Relaxed structures from a DFT study of Ti substituting for Si at the (114)[1-10] symmetric tilt grain boundary in C11b WSi2

They can include metastable forms and reference structures, such as a clean host or a free molecule. Learned potentials proposed many of the starting structures, and made any amorphous part.

A slab (Si95TiW48), relaxed in r2SCAN with the first 24 atoms held:
144
Lattice="6.8128 -5.9878 0 6.8128 5.9878 0 0 0 37.21" pbc="T T F"
Si 1.984 0.124 16.901
Si 6.526 0.124 16.901
Si 11.068 0.124 16.901
Si 6.538 -2.527 17.208
Si 4.267 3.461 17.208
Si 8.809 3.461 17.208
W 6.48 -5.102 17.763
W 4.209 0.886 17.763
W 8.751 0.886 17.763
Si 4.564 -1.54 18.155
Si 9.106 -1.54 18.155
Si 6.835 4.448 18.155
Si 7.688 -3.392 19.041
Si 5.416 2.596 19.041
Si 9.958 2.596 19.041
W 2.389 -0.975 19.374
W 6.931 -0.975 19.374
W 11.473 -0.975 19.374
Si 2.749 1.519 19.88
Si 7.291 1.519 19.88
Si 11.833 1.519 19.88
Si 4.812 -1.76 20.519
Si 9.355 -1.76 20.519
Si 7.083 4.228 20.519
Si 6.554 -5.511 6.497
Si 4.283 0.477 6.497
Si 8.825 0.477 6.497
W 2.011 0.802 7.522
W 6.553 0.802 7.522
W 11.095 0.802 7.522
Si 1.989 -1.669 7.926
Si 6.531 -1.669 7.926
Si 11.073 -1.669 7.926
Si 6.547 -4.018 8.268
Si 4.276 1.97 8.268
Si 8.818 1.97 8.268
W 4.269 -0.77 8.922
W 8.81 -0.77 8.922
W 6.54 5.218 8.922
Si 4.272 -3.313 9.294
Si 8.814 -3.313 9.293
Si 6.543 2.674 9.293
Si 1.999 0.069 9.887
Si 6.541 0.069 9.887
Si 11.083 0.069 9.887
W 6.542 -2.484 10.414
W 4.271 3.503 10.414
W 8.813 3.503 10.414
Si 6.541 -5.044 10.833
Si 4.27 0.944 10.833
Si 8.812 0.944 10.833
Si 4.27 -1.64 11.351
Si 8.812 -1.64 11.351
Si 6.541 4.347 11.351
W 8.813 -4.191 11.864
W 6.542 1.797 11.864
W 11.084 1.797 11.864
Si 2 -0.769 12.36
Si 6.541 -0.769 12.36
Si 11.083 -0.769 12.36
Si 6.542 -3.347 12.845
Si 4.271 2.641 12.845
Si 8.813 2.641 12.845
W 4.27 0.079 13.333
W 8.812 0.079 13.333
W 13.354 0.079 13.333
Si 4.269 -2.494 13.857
Si 8.811 -2.494 13.857
Si 6.54 3.494 13.857
Si 2.001 0.923 14.329
Si 6.542 0.923 14.329
Si 11.084 0.923 14.329
W 1.998 -1.629 14.84
W 6.54 -1.629 14.841
W 11.082 -1.629 14.841
Si 6.549 -4.224 15.323
Si 4.278 1.764 15.323
Si 8.82 1.764 15.323
Si 4.258 -0.766 15.773
Si 8.8 -0.766 15.773
Si 6.529 5.222 15.773
W 4.295 -3.345 16.298
W 8.837 -3.345 16.299
W 6.566 2.643 16.298
W 7.209 -5.22 20.922
W 4.939 0.768 20.922
W 9.48 0.767 20.923
Si 7.103 -2.661 21.407
Si 4.832 3.327 21.408
Si 9.373 3.325 21.402
Si 2.622 -0.076 21.879
Si 7.165 -0.078 21.881
Si 11.705 -0.078 21.88
W 4.87 -3.504 22.367
W 9.412 -3.504 22.37
W 7.141 2.484 22.368
Si 4.888 -0.914 22.921
Si 9.429 -0.916 22.925
Si 7.157 5.074 22.921
Si 7.146 -4.354 23.365
Si 4.875 1.634 23.365
Si 9.417 1.628 23.364
W 2.618 -1.792 23.846
W 7.159 -1.785 23.859
W 4.889 4.202 23.859
Si 2.61 0.775 24.378
Si 7.151 0.768 24.376
Si 11.695 0.768 24.376
Si 4.887 -2.647 24.845
Si 7.153 3.341 24.845
Si 9.426 -2.634 24.861
W 0.345 -0.065 25.352
W 4.881 -0.065 25.353
W 9.426 -0.068 25.359
Si 7.152 -3.503 25.858
Si 4.887 2.485 25.857
Si 9.426 2.479 25.857
Si 2.613 -0.941 26.313
Si 7.16 -0.908 26.389
Si 11.691 -0.907 26.389
W 2.613 1.643 26.811
W 7.16 1.642 26.801
W 11.693 1.643 26.8
Si 4.903 -1.791 27.314
Si 7.137 4.197 27.314
Si 9.426 -1.808 27.381
Si 9.425 0.798 27.924
Si 7.151 -5.146 27.971
Si 4.89 0.84 27.968
W 9.427 3.384 28.25
W 7.122 -2.63 28.267
W 4.918 3.358 28.265
Si 2.613 -0.138 28.68
Si 7.133 0.104 29.023
Si 11.718 0.101 29.021
Si 4.776 -3.539 29.294
Si 7.267 2.451 29.294
Ti 9.432 -3.576 29.496
W 4.885 -1.071 29.703
W 9.425 -1.035 29.726
W 7.155 4.917 29.703
Si 7.181 -1.588 30.672
Si 11.669 -1.593 30.669
Si 2.614 -1.104 30.797

A slab (Si95TiW48), relaxed in r2SCAN with the first 24 atoms held:
144
Lattice="6.8128 -5.9878 0 6.8128 5.9878 0 0 0 37.21" pbc="T T F"
Si 1.984 0.124 16.901
Si 6.526 0.124 16.901
Si 11.068 0.124 16.901
Si 6.538 -2.527 17.208
Si 4.267 3.461 17.208
Si 8.809 3.461 17.208
W 6.48 -5.102 17.763
W 4.209 0.886 17.763
W 8.751 0.886 17.763
Si 4.564 -1.54 18.155
Si 9.106 -1.54 18.155
Si 6.835 4.448 18.155
Si 7.688 -3.392 19.041
Si 5.416 2.596 19.041
Si 9.958 2.596 19.041
W 2.389 -0.975 19.374
W 6.931 -0.975 19.374
W 11.473 -0.975 19.374
Si 2.749 1.519 19.88
Si 7.291 1.519 19.88
Si 11.833 1.519 19.88
Si 4.812 -1.76 20.519
Si 9.355 -1.76 20.519
Si 7.083 4.228 20.519
Si 6.554 -5.511 6.497
Si 4.283 0.477 6.497
Si 8.825 0.477 6.497
W 2.011 0.801 7.522
W 6.553 0.801 7.521
W 11.095 0.801 7.521
Si 1.989 -1.67 7.926
Si 6.531 -1.67 7.926
Si 11.073 -1.67 7.926
Si 6.547 -4.018 8.268
Si 4.276 1.97 8.268
Si 8.818 1.97 8.268
W 4.269 -0.77 8.922
W 8.81 -0.77 8.922
W 6.54 5.218 8.922
Si 4.272 -3.314 9.293
Si 8.814 -3.314 9.293
Si 6.543 2.674 9.293
Si 1.999 0.068 9.887
Si 6.541 0.068 9.887
Si 11.083 0.068 9.887
W 6.542 -2.485 10.414
W 4.271 3.503 10.414
W 8.813 3.503 10.414
Si 6.541 -5.044 10.832
Si 4.27 0.944 10.833
Si 8.812 0.944 10.832
Si 4.27 -1.641 11.351
Si 8.812 -1.641 11.351
Si 6.541 4.347 11.351
W 8.813 -4.191 11.864
W 6.542 1.796 11.864
W 11.084 1.796 11.864
Si 1.999 -0.769 12.36
Si 6.541 -0.769 12.36
Si 11.083 -0.769 12.36
Si 6.542 -3.347 12.845
Si 4.271 2.641 12.845
Si 8.813 2.641 12.845
W 4.27 0.079 13.333
W 8.812 0.079 13.333
W 13.354 0.079 13.333
Si 4.269 -2.494 13.857
Si 8.811 -2.494 13.857
Si 6.54 3.493 13.857
Si 2.001 0.923 14.329
Si 6.542 0.923 14.329
Si 11.084 0.923 14.329
W 1.998 -1.629 14.84
W 6.54 -1.629 14.84
W 11.082 -1.629 14.84
Si 6.549 -4.224 15.323
Si 4.278 1.764 15.323
Si 8.82 1.764 15.323
Si 4.258 -0.766 15.773
Si 8.8 -0.766 15.773
Si 6.529 5.222 15.773
W 4.295 -3.345 16.298
W 8.837 -3.345 16.298
W 6.566 2.643 16.298
W 7.21 -5.221 20.922
W 4.938 0.767 20.922
W 9.482 0.768 20.922
Si 7.103 -2.663 21.404
Si 4.834 3.329 21.411
Si 9.375 3.329 21.41
Si 2.622 -0.078 21.882
Si 7.165 -0.078 21.879
Si 11.709 -0.078 21.882
W 4.873 -3.504 22.367
W 9.409 -3.504 22.367
W 7.141 2.482 22.364
Si 4.885 -0.916 22.918
Si 9.431 -0.916 22.918
Si 7.159 5.073 22.934
Si 7.147 -4.355 23.369
Si 4.872 1.634 23.363
Si 9.421 1.635 23.363
W 2.618 -1.789 23.862
W 7.161 -1.792 23.857
W 4.89 4.199 23.862
Si 2.607 0.77 24.375
Si 7.152 0.775 24.362
Si 11.7 0.77 24.375
Si 4.886 -2.64 24.845
Si 9.426 -2.64 24.844
Si 7.157 3.347 24.857
W 4.875 -0.069 25.347
W 9.436 -0.068 25.347
W 0.343 -0.073 25.359
Si 7.156 -3.531 25.885
Si 4.886 2.483 25.86
Si 9.428 2.482 25.86
Si 7.155 -0.902 26.327
Si 2.576 -0.912 26.416
Si 11.734 -0.912 26.415
W 7.157 1.647 26.778
W 2.627 1.653 26.786
W 11.688 1.652 26.789
Si 4.857 -1.785 27.306
Si 9.455 -1.785 27.304
Si 7.156 4.172 27.384
Si 4.859 0.787 27.912
Si 9.454 0.787 27.912
Ti 7.16 -5.119 28.161
W 7.157 -2.501 28.253
W 4.854 3.303 28.312
W 9.456 3.304 28.313
Si 7.158 0.028 28.871
Si 2.625 0.091 29.104
Si 11.691 0.09 29.1
Si 7.15 2.36 29.246
Si 5.045 -3.546 29.263
Si 9.268 -3.546 29.261
W 4.878 -1.08 29.693
W 9.439 -1.08 29.691
W 7.158 4.715 29.826
Si 2.657 -1.568 30.76
Si 11.659 -1.566 30.759
Si 7.159 -1.321 30.764

A slab (Si95TiW48), relaxed in r2SCAN with the first 24 atoms held:
144
Lattice="6.8128 -5.9878 0 6.8128 5.9878 0 0 0 37.21" pbc="T T F"
Si 1.984 0.124 16.901
Si 6.526 0.124 16.901
Si 11.068 0.124 16.901
Si 6.538 -2.527 17.208
Si 4.267 3.461 17.208
Si 8.809 3.461 17.208
W 6.48 -5.102 17.763
W 4.209 0.886 17.763
W 8.751 0.886 17.763
Si 4.564 -1.54 18.155
Si 9.106 -1.54 18.155
Si 6.835 4.448 18.155
Si 7.688 -3.392 19.041
Si 5.416 2.596 19.041
Si 9.958 2.596 19.041
W 2.389 -0.975 19.374
W 6.931 -0.975 19.374
W 11.473 -0.975 19.374
Si 2.749 1.519 19.88
Si 7.291 1.519 19.88
Si 11.833 1.519 19.88
Si 4.812 -1.76 20.519
Si 9.355 -1.76 20.519
Si 7.083 4.228 20.519
Si 6.554 -5.511 6.497
Si 4.283 0.477 6.497
Si 8.825 0.477 6.497
W 2.011 0.801 7.521
W 6.553 0.801 7.521
W 11.095 0.801 7.521
Si 1.989 -1.67 7.926
Si 6.53 -1.67 7.926
Si 11.073 -1.67 7.926
Si 6.547 -4.018 8.268
Si 4.276 1.97 8.268
Si 8.818 1.97 8.268
W 4.268 -0.77 8.922
W 8.81 -0.77 8.922
W 6.539 5.218 8.922
Si 4.272 -3.314 9.293
Si 8.814 -3.314 9.293
Si 6.543 2.674 9.293
Si 1.999 0.069 9.887
Si 6.541 0.069 9.887
Si 11.083 0.068 9.887
W 6.542 -2.485 10.414
W 4.271 3.503 10.414
W 8.813 3.503 10.414
Si 6.541 -5.044 10.833
Si 4.27 0.944 10.833
Si 8.812 0.944 10.833
Si 4.27 -1.641 11.351
Si 8.812 -1.641 11.351
Si 6.541 4.347 11.351
W 8.813 -4.191 11.864
W 6.542 1.796 11.864
W 11.084 1.796 11.864
Si 1.999 -0.769 12.36
Si 6.541 -0.769 12.36
Si 11.083 -0.769 12.36
Si 6.542 -3.347 12.845
Si 4.271 2.641 12.845
Si 8.813 2.641 12.845
W 4.27 0.079 13.333
W 8.812 0.079 13.333
W 13.354 0.079 13.333
Si 4.269 -2.494 13.857
Si 8.811 -2.494 13.857
Si 6.54 3.494 13.857
Si 2.001 0.923 14.329
Si 6.542 0.923 14.329
Si 11.084 0.923 14.329
W 1.998 -1.629 14.84
W 6.54 -1.629 14.84
W 11.082 -1.629 14.84
Si 6.549 -4.224 15.323
Si 4.278 1.764 15.323
Si 8.82 1.764 15.323
Si 4.258 -0.766 15.773
Si 8.8 -0.766 15.773
Si 6.529 5.222 15.773
W 4.295 -3.346 16.299
W 8.837 -3.345 16.298
W 6.566 2.643 16.298
W 7.21 -5.219 20.924
W 4.939 0.77 20.921
W 9.482 0.77 20.921
Si 7.104 -2.656 21.411
Si 4.833 3.327 21.406
Si 9.374 3.328 21.406
Si 2.623 -0.076 21.88
Si 7.165 -0.074 21.884
Si 11.708 -0.076 21.88
W 4.871 -3.502 22.369
W 9.413 -3.503 22.37
W 7.142 2.484 22.373
Si 4.886 -0.916 22.916
Si 9.432 -0.916 22.916
Si 7.159 5.076 22.924
Si 7.147 -4.353 23.365
Si 4.877 1.634 23.364
Si 9.417 1.634 23.364
W 2.618 -1.785 23.859
W 7.161 -1.784 23.859
W 4.891 4.203 23.86
Si 2.613 0.771 24.369
Si 7.153 0.761 24.379
Si 11.693 0.77 24.369
Si 4.887 -2.637 24.847
Si 9.426 -2.637 24.847
Si 7.157 3.357 24.849
W 4.879 -0.072 25.344
W 9.434 -0.072 25.344
W 0.343 -0.054 25.355
Si 7.156 -3.482 25.86
Si 4.886 2.489 25.864
Si 9.427 2.489 25.863
Si 2.604 -0.934 26.376
Si 11.708 -0.933 26.377
Si 7.156 -0.862 26.46
W 2.641 1.639 26.805
W 11.674 1.639 26.805
W 7.157 1.666 26.795
Si 4.887 -1.805 27.322
Si 9.427 -1.805 27.322
Si 7.157 4.24 27.38
Si 7.157 -5.127 27.885
Si 4.905 0.754 27.887
Si 9.411 0.753 27.886
W 7.157 -2.61 28.285
W 4.917 3.337 28.302
W 9.396 3.338 28.299
Si 2.646 0.038 28.861
Si 11.67 0.043 28.866
Ti 7.158 0.435 29.137
Si 4.869 -3.545 29.262
Si 9.44 -3.547 29.262
Si 7.16 2.798 29.572
W 4.845 -1.117 29.706
W 9.474 -1.117 29.706
W 7.159 5.153 29.73
Si 7.16 -1.495 30.659
Si 2.584 -1.226 30.793
Si 11.735 -1.235 30.789

A slab (Si95TiW48), relaxed in r2SCAN with the first 24 atoms held:
144
Lattice="6.8128 -5.9878 0 6.8128 5.9878 0 0 0 37.21" pbc="T T F"
Si 1.984 0.124 16.901
Si 6.526 0.124 16.901
Si 11.068 0.124 16.901
Si 6.538 -2.527 17.208
Si 4.267 3.461 17.208
Si 8.809 3.461 17.208
W 6.48 -5.102 17.763
W 4.209 0.886 17.763
W 8.751 0.886 17.763
Si 4.564 -1.54 18.155
Si 9.106 -1.54 18.155
Si 6.835 4.448 18.155
Si 7.688 -3.392 19.041
Si 5.416 2.596 19.041
Si 9.958 2.596 19.041
W 2.389 -0.975 19.374
W 6.931 -0.975 19.374
W 11.473 -0.975 19.374
Si 2.749 1.519 19.88
Si 7.291 1.519 19.88
Si 11.833 1.519 19.88
Si 4.812 -1.76 20.519
Si 9.355 -1.76 20.519
Si 7.083 4.228 20.519
Si 6.565 -5.405 6.448
Si 4.247 0.585 6.447
Si 8.813 0.268 6.478
Ti 8.813 -2.451 6.799
W 6.514 0.814 7.499
W 11.111 0.813 7.5
W 2 0.886 7.494
Si 2.001 -1.676 7.914
Si 6.567 -1.63 7.943
Si 11.057 -1.632 7.944
Si 8.812 1.904 8.207
Si 6.539 -4.048 8.33
Si 4.273 1.937 8.332
W 4.265 -0.746 8.905
W 6.546 5.242 8.905
W 8.812 -0.815 8.963
Si 4.235 -3.303 9.278
Si 6.575 2.685 9.277
Si 8.812 -3.337 9.375
Si 2 0.071 9.871
Si 6.539 0.091 9.883
Si 11.086 0.091 9.883
W 6.539 -2.482 10.406
W 4.27 3.506 10.406
W 8.812 3.51 10.407
Si 6.538 -5.049 10.845
Si 4.273 0.939 10.845
Si 8.812 0.966 10.842
Si 4.266 -1.635 11.337
Si 6.544 4.353 11.337
Si 8.811 -1.643 11.388
W 8.813 -4.191 11.868
W 6.54 1.799 11.864
W 11.084 1.799 11.864
Si 1.998 -0.772 12.356
Si 6.537 -0.763 12.361
Si 11.085 -0.763 12.361
Si 6.538 -3.348 12.849
Si 4.274 2.64 12.849
Si 8.812 2.644 12.839
W 4.268 0.08 13.333
W 8.812 0.08 13.335
W 13.355 0.081 13.333
Si 4.267 -2.492 13.855
Si 8.81 -2.496 13.866
Si 6.54 3.496 13.855
Si 2 0.92 14.335
Si 6.541 0.927 14.329
Si 11.085 0.927 14.329
W 1.998 -1.629 14.837
W 6.54 -1.627 14.839
W 11.081 -1.627 14.839
Si 6.548 -4.224 15.323
Si 4.277 1.764 15.324
Si 8.819 1.765 15.323
Si 4.257 -0.766 15.774
Si 8.799 -0.766 15.776
Si 6.529 5.222 15.774
W 4.295 -3.345 16.298
W 8.837 -3.345 16.302
W 6.566 2.643 16.298
W 7.21 -5.219 20.923
W 4.939 0.768 20.923
W 9.482 0.768 20.922
Si 7.103 -2.66 21.407
Si 4.833 3.327 21.407
Si 9.375 3.327 21.407
Si 2.623 -0.077 21.881
Si 7.166 -0.077 21.88
Si 11.709 -0.077 21.881
W 4.87 -3.503 22.368
W 9.413 -3.504 22.368
W 7.142 2.485 22.366
Si 4.887 -0.915 22.92
Si 9.43 -0.914 22.92
Si 7.159 5.072 22.924
Si 7.147 -4.355 23.364
Si 4.877 1.633 23.364
Si 9.417 1.633 23.364
W 2.617 -1.787 23.861
W 7.161 -1.79 23.856
W 4.892 4.201 23.861
Si 2.609 0.773 24.375
Si 7.153 0.769 24.374
Si 11.697 0.773 24.376
Si 4.887 -2.642 24.846
Si 9.426 -2.642 24.846
Si 7.157 3.341 24.849
W 4.886 -0.066 25.348
W 9.426 -0.067 25.348
W 0.343 -0.064 25.355
Si 7.156 -3.493 25.872
Si 4.881 2.483 25.866
Si 9.432 2.483 25.867
Si 2.607 -0.921 26.371
Si 7.156 -0.898 26.392
Si 11.705 -0.92 26.371
W 2.619 1.641 26.808
W 11.696 1.641 26.808
W 7.158 1.651 26.801
Si 4.877 -1.787 27.298
Si 9.437 -1.788 27.297
Si 7.156 4.186 27.321
Si 7.157 -5.168 27.932
Si 4.921 0.833 27.933
Si 9.394 0.834 27.936
W 7.157 -2.611 28.258
W 4.87 3.374 28.296
W 9.442 3.375 28.296
Si 2.624 0.095 28.904
Si 11.693 0.1 28.91
Si 7.159 -0.067 29.058
Si 7.157 2.389 29.25
Si 4.98 -3.496 29.303
Si 9.329 -3.5 29.301
W 4.813 -1.038 29.628
W 9.509 -1.043 29.628
W 7.161 4.876 29.696
Si 2.588 -1.331 30.733
Si 11.736 -1.335 30.732
